Relaxed structures from a DFT study of Al on Ge's site at the 30° Shockley partial in Ge (Fd-3m)

They can include metastable forms and reference structures, such as a clean host or a free molecule. Learned potentials proposed many of the starting structures, and made any amorphous part.

The defect in the dipole's cell (AlGe575, charge -1), relaxed in r2SCAN:
576
Lattice="21.4749 -19.7064 0.976 20.3655 19.7064 -0.8394 0 0 16.0607" pbc="T T T"
Ge 12.513 9.422 -0.333
Ge 28.771 10.25 -0.284
Ge 17.225 6.144 -0.161
Ge 26.495 6.96 -0.192
Ge 26.471 9.41 -0.201
Ge 14.853 10.237 -0.213
Ge 14.877 12.707 -0.19
Ge 21.945 2.859 -0.051
Ge 17.28 3.685 -0.092
Ge 24.248 3.683 -0.081
Ge 24.189 6.137 -0.136
Ge 19.547 6.958 -0.133
Ge 19.525 9.416 -0.148
Ge 21.846 10.233 -0.146
Ge 21.852 12.692 -0.116
Ge 17.218 13.517 -0.124
Ge 24.168 13.513 -0.145
Ge 24.205 15.97 -0.078
Ge 17.279 15.979 -0.048
Ge 19.62 16.808 -0.024
Ge 19.748 -0.417 0.088
Ge 15.199 0.403 0.074
Ge 22.047 0.403 0.065
Ge 12.935 -0.431 0.153
Ge 12.97 -2.903 0.286
Ge 26.897 -2.857 0.267
Ge 29.327 -6.951 0.431
Ge 10.747 -6.305 0.457
Ge 31.668 -6.109 0.548
Ge 10.741 -3.898 0.457
Ge 31.661 -3.628 0.478
Ge 8.41 -7.025 0.581
Ge 6.142 -2.896 0.7
Ge 34.028 -2.842 0.877
Ge 6.203 -0.41 0.876
Ge 3.948 0.428 0.974
Ge 41.294 -0.426 1.107
Ge 39.009 0.416 1.166
Ge 4.232 2.887 1.201
Ge 34.246 -0.388 1.334
Ge 6.602 3.687 1.282
Ge 6.647 6.155 1.369
Ge 34.555 3.762 1.487
Ge 34.58 6.201 1.533
Ge 8.997 6.939 1.583
Ge 32.248 2.992 1.703
Ge 13.712 6.135 1.75
Ge 29.957 7.004 1.664
Ge 29.942 9.443 1.691
Ge 11.349 10.261 1.651
Ge 9.6 -0.655 1.792
Ge 11.434 2.809 1.754
Ge 13.755 3.669 1.833
Ge 27.661 6.159 1.809
Ge 16.04 6.958 1.83
Ge 16.028 9.423 1.809
Ge 25.313 10.227 1.817
Ge 25.313 12.677 1.842
Ge 18.459 2.861 1.94
Ge 25.418 2.865 1.93
Ge 20.771 3.679 1.944
Ge 27.709 3.71 1.86
Ge 20.713 6.136 1.884
Ge 23.026 6.954 1.872
Ge 23.002 9.409 1.858
Ge 18.358 10.237 1.855
Ge 18.374 12.699 1.886
Ge 20.701 13.518 1.902
Ge 30.058 -0.387 2.029
Ge 25.542 0.407 2.026
Ge 20.753 15.977 1.975
Ge 23.076 16.807 1.955
Ge 16.287 -0.421 2.135
Ge 23.246 -0.416 2.069
Ge 11.748 0.381 2.133
Ge 18.586 0.407 2.093
Ge 18.763 -16.817 2.187
Ge 21.086 -15.986 2.168
Ge 21.137 -13.527 2.245
Ge 21.071 -3.69 2.211
Ge 16.422 -2.877 2.225
Ge 23.383 -2.871 2.216
Ge 16.522 -12.69 2.301
Ge 23.463 -12.707 2.263
Ge 16.524 -10.24 2.329
Ge 23.481 -10.246 2.296
Ge 18.835 -9.42 2.291
Ge 25.81 -9.43 2.346
Ge 18.814 -6.966 2.279
Ge 25.8 -6.966 2.326
Ge 14.172 -6.168 2.345
Ge 21.126 -6.146 2.269
Ge 14.129 -3.713 2.291
Ge 28.086 -3.676 2.324
Ge 28.128 -6.143 2.41
Ge 9.582 -3.012 2.431
Ge 30.406 -2.814 2.404
Ge 32.22 0.636 2.353
Ge 30.492 -10.281 2.515
Ge 11.895 -9.464 2.452
Ge 11.881 -7.025 2.478
Ge 32.844 -6.963 2.584
Ge 7.255 -6.219 2.609
Ge 7.277 -3.78 2.653
Ge 35.191 -6.165 2.785
Ge 7.579 0.374 2.8
Ge 35.234 -3.696 2.865
Ge 37.604 -2.897 2.945
Ge 2.832 -0.426 2.975
Ge 0.548 0.416 3.034
Ge 37.887 -0.437 3.165
Ge 35.627 0.396 3.258
Ge 7.801 2.823 3.271
Ge 35.693 2.882 3.44
Ge 10.176 6.079 3.627
Ge 33.426 7.007 3.561
Ge 10.172 3.583 3.687
Ge 31.095 3.879 3.683
Ge 31.088 6.286 3.686
Ge 12.512 6.935 3.731
Ge 12.516 9.418 3.687
Ge 28.788 10.234 3.729
Ge 26.502 6.973 3.823
Ge 26.475 9.421 3.816
Ge 14.852 10.24 3.805
Ge 14.872 12.713 3.832
Ge 14.949 2.852 3.885
Ge 28.864 2.887 3.865
Ge 17.271 3.678 3.925
Ge 24.252 3.683 3.934
Ge 17.217 6.138 3.856
Ge 24.198 6.139 3.878
Ge 19.54 6.955 3.882
Ge 19.524 9.415 3.865
Ge 21.845 10.235 3.868
Ge 21.859 12.694 3.896
Ge 17.213 13.518 3.898
Ge 24.178 13.515 3.867
Ge 24.226 15.974 3.931
Ge 28.905 0.414 4.018
Ge 21.949 2.862 3.963
Ge 17.266 15.981 3.978
Ge 19.605 16.808 3.998
Ge 19.791 -0.414 4.093
Ge 26.636 -0.411 4.087
Ge 15.072 0.399 4.122
Ge 22.087 0.407 4.072
Ge 22.22 -16.817 4.168
Ge 17.631 -15.983 4.219
Ge 24.559 -15.986 4.193
Ge 17.595 -3.697 4.233
Ge 19.897 -2.87 4.207
Ge 12.765 -0.458 4.232
Ge 17.669 -13.525 4.289
Ge 24.619 -13.525 4.274
Ge 19.984 -12.703 4.262
Ge 26.959 -12.713 4.342
Ge 19.993 -10.244 4.295
Ge 15.365 -9.425 4.347
Ge 22.313 -9.425 4.3
Ge 15.345 -6.974 4.34
Ge 22.294 -6.967 4.287
Ge 17.651 -6.151 4.288
Ge 24.616 -6.152 4.317
Ge 24.562 -3.693 4.25
Ge 12.971 -2.905 4.308
Ge 26.877 -2.861 4.292
Ge 13.066 -10.268 4.428
Ge 26.986 -10.243 4.369
Ge 29.334 -6.946 4.445
Ge 29.326 -9.43 4.493
Ge 10.699 -6.175 4.482
Ge 31.674 -6.093 4.545
Ge 10.683 -3.712 4.49
Ge 31.68 -3.598 4.481
Ge 8.406 -7.024 4.598
Ge 6.186 -2.926 4.705
Ge 6.402 -0.459 4.821
Ge 34.073 -2.857 4.875
Ge 4.102 0.408 4.936
Ge 32.306 0.635 4.92
Ge 34.446 -0.422 5.246
Ge 41.227 -0.425 5.165
Ge 38.941 0.414 5.236
Ge 4.256 2.878 5.204
Ge 6.617 3.68 5.276
Ge 6.658 6.151 5.373
Ge 34.583 3.773 5.471
Ge 34.589 6.21 5.543
Ge 32.287 2.988 5.592
Ge 9.003 6.94 5.592
Ge 29.951 7.015 5.734
Ge 29.941 9.451 5.734
Ge 11.347 10.273 5.662
Ge 11.404 2.791 5.784
Ge 13.702 6.12 5.77
Ge 27.657 6.157 5.826
Ge 16.034 6.949 5.847
Ge 16.027 9.416 5.823
Ge 25.31 10.229 5.833
Ge 30.264 -0.361 5.939
Ge 13.738 3.649 5.855
Ge 27.705 3.703 5.87
Ge 20.714 6.138 5.896
Ge 23.026 6.955 5.883
Ge 23 9.409 5.872
Ge 18.358 10.231 5.87
Ge 18.38 12.693 5.898
Ge 25.306 12.676 5.864
Ge 20.706 13.516 5.913
Ge 18.461 2.863 5.952
Ge 25.412 2.867 5.953
Ge 20.772 3.682 5.957
Ge 20.762 15.976 5.982
Ge 23.088 16.808 5.96
Ge 16.321 -0.423 6.1
Ge 23.223 -0.416 6.114
Ge 18.608 0.408 6.075
Ge 25.513 0.41 6.091
Ge 18.752 -16.818 6.211
Ge 21.078 -15.984 6.191
Ge 21.067 -3.69 6.23
Ge 16.426 -2.879 6.232
Ge 23.378 -2.871 6.237
Ge 21.133 -13.525 6.263
Ge 16.529 -12.685 6.311
Ge 23.46 -12.701 6.281
Ge 16.526 -10.236 6.344
Ge 23.482 -10.239 6.312
Ge 18.837 -9.418 6.308
Ge 18.812 -6.964 6.299
Ge 25.808 -6.955 6.342
Ge 21.124 -6.146 6.288
Ge 14.135 -3.716 6.312
Ge 28.104 -3.656 6.339
Ge 11.574 0.355 6.257
Ge 11.895 -9.467 6.44
Ge 25.813 -9.422 6.364
Ge 11.886 -7.03 6.44
Ge 14.178 -6.17 6.353
Ge 28.141 -6.128 6.422
Ge 30.44 -2.798 6.412
Ge 30.494 -10.279 6.529
Ge 32.836 -6.946 6.6
Ge 7.247 -6.224 6.63
Ge 9.549 -3.001 6.581
Ge 7.254 -3.788 6.702
Ge 35.183 -6.157 6.81
Ge 35.222 -3.686 6.904
Ge 2.903 -0.424 6.929
Ge 7.392 0.413 6.925
Ge 37.585 -2.886 6.972
Ge 0.619 0.418 6.999
Ge 37.746 -0.416 7.231
Ge 9.528 -0.648 7.257
Ge 35.445 0.447 7.347
Ge 7.765 2.846 7.304
Ge 35.654 2.915 7.467
Ge 10.167 6.085 7.646
Ge 33.43 7.009 7.576
Ge 10.154 3.59 7.709
Ge 31.155 3.699 7.685
Ge 31.136 6.161 7.692
Ge 12.507 6.937 7.745
Ge 12.515 9.42 7.697
Ge 28.77 10.252 7.747
Ge 26.491 6.967 7.836
Ge 26.469 9.415 7.828
Ge 14.854 10.236 7.817
Ge 14.88 12.707 7.842
Ge 14.965 2.851 7.898
Ge 28.866 2.893 7.875
Ge 17.279 3.686 7.939
Ge 17.225 6.144 7.87
Ge 24.186 6.14 7.893
Ge 19.546 6.958 7.898
Ge 19.525 9.417 7.883
Ge 21.845 10.234 7.885
Ge 21.852 12.693 7.915
Ge 17.22 13.517 7.905
Ge 24.168 13.515 7.887
Ge 29.081 0.445 7.961
Ge 21.94 2.86 7.978
Ge 24.243 3.685 7.951
Ge 17.281 15.979 7.983
Ge 24.205 15.971 7.953
Ge 19.622 16.808 8.005
Ge 19.74 -0.417 8.117
Ge 26.768 -0.404 8.068
Ge 15.198 0.402 8.105
Ge 22.036 0.404 8.095
Ge 22.236 -16.816 8.174
Ge 17.613 -15.984 8.24
Ge 24.574 -15.988 8.197
Ge 19.89 -2.871 8.225
Ge 12.934 -0.431 8.184
Ge 17.661 -13.524 8.307
Ge 24.627 -13.526 8.281
Ge 19.979 -12.703 8.28
Ge 19.995 -10.243 8.311
Ge 22.315 -9.422 8.317
Ge 22.302 -6.962 8.302
Ge 17.64 -6.15 8.305
Ge 24.624 -6.144 8.333
Ge 17.587 -3.694 8.251
Ge 24.573 -3.683 8.265
Ge 12.97 -2.903 8.316
Ge 26.896 -2.857 8.31
Ge 26.967 -12.72 8.351
Ge 13.05 -10.25 8.444
Ge 26.989 -10.247 8.382
Ge 15.36 -9.43 8.363
Ge 15.334 -6.979 8.358
Ge 29.326 -9.428 8.507
Ge 29.33 -6.942 8.464
Ge 10.747 -6.304 8.488
Ge 10.741 -3.898 8.488
Ge 31.664 -3.585 8.516
Ge 8.409 -7.024 8.612
Ge 31.666 -6.084 8.567
Ge 6.142 -2.896 8.731
Ge 34.041 -2.829 8.91
Ge 6.203 -0.41 8.907
Ge 3.947 0.429 9.004
Ge 41.304 -0.426 9.132
Ge 39.023 0.417 9.188
Ge 4.233 2.887 9.231
Ge 6.602 3.688 9.312
Ge 34.267 -0.378 9.367
Ge 6.648 6.156 9.4
Ge 34.561 3.768 9.52
Ge 34.584 6.206 9.565
Ge 8.997 6.942 9.612
Ge 32.257 2.999 9.74
Ge 29.956 7.008 9.699
Ge 29.943 9.446 9.722
Ge 11.349 10.269 9.674
Ge 9.599 -0.655 9.824
Ge 11.435 2.809 9.785
Ge 13.712 6.135 9.78
Ge 27.661 6.16 9.829
Ge 16.028 9.423 9.84
Ge 25.314 10.227 9.848
Ge 13.755 3.669 9.864
Ge 27.708 3.712 9.888
Ge 20.713 6.136 9.915
Ge 16.041 6.959 9.861
Ge 23.027 6.954 9.903
Ge 23.002 9.409 9.889
Ge 18.358 10.237 9.887
Ge 18.373 12.7 9.918
Ge 25.313 12.677 9.874
Ge 20.701 13.518 9.933
Ge 18.459 2.862 9.971
Ge 25.418 2.866 9.956
Ge 20.771 3.68 9.976
Ge 20.753 15.977 10.006
Ge 23.075 16.808 9.986
Ge 23.246 -0.414 10.089
Ge 30.085 -0.368 10.063
Ge 18.586 0.407 10.125
Ge 25.542 0.408 10.052
Ge 18.766 -16.816 10.217
Ge 21.088 -15.985 10.198
Ge 21.073 -3.688 10.243
Ge 16.287 -0.421 10.166
Ge 11.748 0.382 10.164
Ge 21.139 -13.526 10.275
Ge 16.525 -12.687 10.332
Ge 23.465 -12.705 10.293
Ge 23.483 -10.243 10.327
Ge 18.837 -9.418 10.321
Ge 18.815 -6.964 10.309
Ge 21.128 -6.145 10.3
Ge 14.129 -3.713 10.322
Ge 16.422 -2.877 10.257
Ge 23.386 -2.868 10.252
Ge 16.526 -10.237 10.36
Ge 25.812 -9.427 10.377
Ge 25.804 -6.962 10.358
Ge 14.173 -6.167 10.375
Ge 28.132 -6.135 10.444
Ge 28.094 -3.667 10.365
Ge 32.253 0.647 10.389
Ge 30.493 -10.277 10.545
Ge 11.895 -9.462 10.483
Ge 11.882 -7.024 10.508
Ge 9.582 -3.012 10.462
Ge 30.413 -2.799 10.454
Ge 32.843 -6.952 10.607
Ge 7.255 -6.219 10.64
Ge 7.277 -3.78 10.684
Ge 35.191 -6.161 10.813
Ge 7.578 0.375 10.831
Ge 35.235 -3.692 10.903
Ge 37.608 -2.896 10.973
Ge 2.831 -0.426 11.005
Ge 0.547 0.417 11.065
Ge 37.913 -0.438 11.186
Ge 35.665 0.4 11.278
Ge 7.801 2.823 11.301
Ge 35.699 2.885 11.472
Ge 33.427 7.008 11.593
Ge 10.172 3.584 11.717
Ge 31.094 3.875 11.718
Ge 10.176 6.081 11.657
Ge 31.091 6.281 11.717
Ge 12.514 9.423 11.714
Ge 12.511 6.938 11.759
Ge 26.477 9.416 11.845
Ge 14.851 10.243 11.835
Ge 28.788 10.234 11.761
Ge 14.95 2.852 11.917
Ge 28.859 2.885 11.88
Ge 17.218 6.139 11.887
Ge 24.2 6.137 11.907
Ge 19.541 6.955 11.914
Ge 26.506 6.966 11.852
Ge 19.524 9.415 11.896
Ge 21.845 10.234 11.899
Ge 14.87 12.716 11.863
Ge 21.859 12.694 11.927
Ge 17.211 13.52 11.929
Ge 24.178 13.514 11.899
Ge 21.953 2.861 11.992
Ge 17.272 3.678 11.957
Ge 24.257 3.681 11.965
Ge 17.265 15.982 12.01
Ge 24.225 15.973 11.963
Ge 19.604 16.808 12.029
Ge 19.796 -0.413 12.122
Ge 26.657 -0.392 12.098
Ge 22.095 0.406 12.1
Ge 28.924 0.432 12.058
Ge 22.219 -16.817 12.198
Ge 17.634 -15.979 12.249
Ge 24.559 -15.986 12.223
Ge 19.899 -2.869 12.238
Ge 15.074 0.4 12.154
Ge 17.672 -13.522 12.319
Ge 24.619 -13.525 12.304
Ge 19.987 -12.7 12.292
Ge 19.995 -10.242 12.325
Ge 22.315 -9.423 12.331
Ge 22.297 -6.964 12.317
Ge 17.652 -6.15 12.318
Ge 24.619 -6.147 12.349
Ge 17.597 -3.695 12.264
Ge 24.577 -3.687 12.283
Ge 12.971 -2.905 12.339
Ge 26.892 -2.846 12.335
Ge 12.767 -0.457 12.263
Ge 26.959 -12.713 12.372
Ge 26.987 -10.243 12.399
Ge 15.367 -9.423 12.377
Ge 15.346 -6.973 12.37
Ge 13.068 -10.268 12.459
Ge 29.326 -9.427 12.522
Ge 29.337 -6.943 12.478
Ge 10.7 -6.176 12.513
Ge 10.683 -3.713 12.52
Ge 31.678 -3.599 12.543
Ge 8.406 -7.025 12.629
Ge 31.678 -6.089 12.57
Ge 6.185 -2.926 12.737
Ge 34.074 -2.838 12.904
Ge 6.4 -0.459 12.853
Ge 32.315 0.601 12.937
Ge 4.099 0.408 12.969
Ge 41.227 -0.425 13.199
Ge 4.255 2.877 13.235
Ge 34.471 -0.4 13.25
Ge 38.941 0.413 13.269
Ge 6.616 3.679 13.307
Ge 6.657 6.15 13.404
Ge 34.582 3.779 13.501
Ge 32.303 2.958 13.605
Ge 34.594 6.213 13.574
Ge 9.002 6.94 13.622
Ge 11.346 10.273 13.691
Ge 11.403 2.791 13.814
Ge 13.701 6.123 13.8
Ge 29.952 7.01 13.765
Ge 29.942 9.447 13.765
Ge 13.737 3.651 13.885
Ge 27.713 3.697 13.902
Ge 20.716 6.136 13.927
Ge 27.66 6.149 13.857
Ge 16.033 6.95 13.877
Ge 23.029 6.953 13.913
Ge 16.026 9.417 13.853
Ge 23.001 9.407 13.902
Ge 18.357 10.232 13.901
Ge 25.312 10.223 13.863
Ge 18.378 12.694 13.929
Ge 25.307 12.672 13.894
Ge 20.705 13.516 13.944
Al 30.285 -0.374 13.978
Ge 18.464 2.862 13.983
Ge 25.419 2.864 13.982
Ge 20.776 3.68 13.987
Ge 20.76 15.976 14.013
Ge 23.086 16.808 13.991
Ge 16.325 -0.422 14.131
Ge 23.235 -0.415 14.142
Ge 18.614 0.408 14.106
Ge 25.528 0.407 14.115
Ge 18.751 -16.818 14.241
Ge 21.077 -15.985 14.221
Ge 21.132 -13.526 14.294
Ge 16.532 -12.682 14.341
Ge 23.458 -12.703 14.312
Ge 23.48 -10.242 14.342
Ge 18.839 -9.416 14.338
Ge 18.814 -6.963 14.329
Ge 21.126 -6.145 14.318
Ge 14.136 -3.716 14.343
Ge 21.071 -3.688 14.26
Ge 16.427 -2.878 14.263
Ge 23.382 -2.87 14.266
Ge 11.574 0.355 14.287
Ge 16.528 -10.234 14.374
Ge 25.81 -9.427 14.394
Ge 25.806 -6.963 14.371
Ge 14.178 -6.17 14.383
Ge 28.134 -3.666 14.375
Ge 11.896 -9.468 14.47
Ge 11.886 -7.031 14.471
Ge 28.133 -6.133 14.452
Ge 30.459 -2.795 14.485
Ge 30.494 -10.279 14.559
Ge 32.834 -6.948 14.628
Ge 9.549 -3.001 14.611
Ge 7.247 -6.225 14.661
Ge 7.254 -3.789 14.732
Ge 35.179 -6.154 14.84
Ge 35.219 -3.682 14.929
Ge 37.582 -2.886 15.003
Ge 2.899 -0.424 14.963
Ge 0.614 0.417 15.035
Ge 7.392 0.412 14.955
Ge 9.529 -0.649 15.287
Ge 37.74 -0.416 15.265
Ge 7.764 2.846 15.335
Ge 35.437 0.445 15.372
Ge 35.652 2.913 15.495
Ge 33.427 7.005 15.604
Ge 10.153 3.59 15.739
Ge 31.149 3.678 15.696
Ge 10.166 6.085 15.676
Ge 31.137 6.144 15.72
Ge 12.506 6.938 15.775
Ge 14.965 2.852 15.928
Ge 28.855 2.874 15.919
Ge 29.07 0.43 15.979
Ge 26.769 -0.398 16.113
Ge 22.234 -16.817 16.206
Ge 24.572 -15.989 16.228
Ge 17.611 -15.985 16.271
Ge 17.66 -13.526 16.337
Ge 24.625 -13.528 16.312
Ge 19.978 -12.704 16.31
Ge 19.994 -10.244 16.341
Ge 22.314 -9.424 16.347
Ge 22.301 -6.964 16.332
Ge 17.64 -6.15 16.335
Ge 17.588 -3.694 16.281
Ge 24.576 -3.684 16.292
Ge 19.891 -2.872 16.254
Ge 26.965 -12.723 16.382
Ge 26.987 -10.251 16.412
Ge 15.359 -9.431 16.393
Ge 15.334 -6.98 16.389
Ge 24.623 -6.146 16.36
Ge 13.049 -10.253 16.475
Ge 29.323 -9.434 16.538
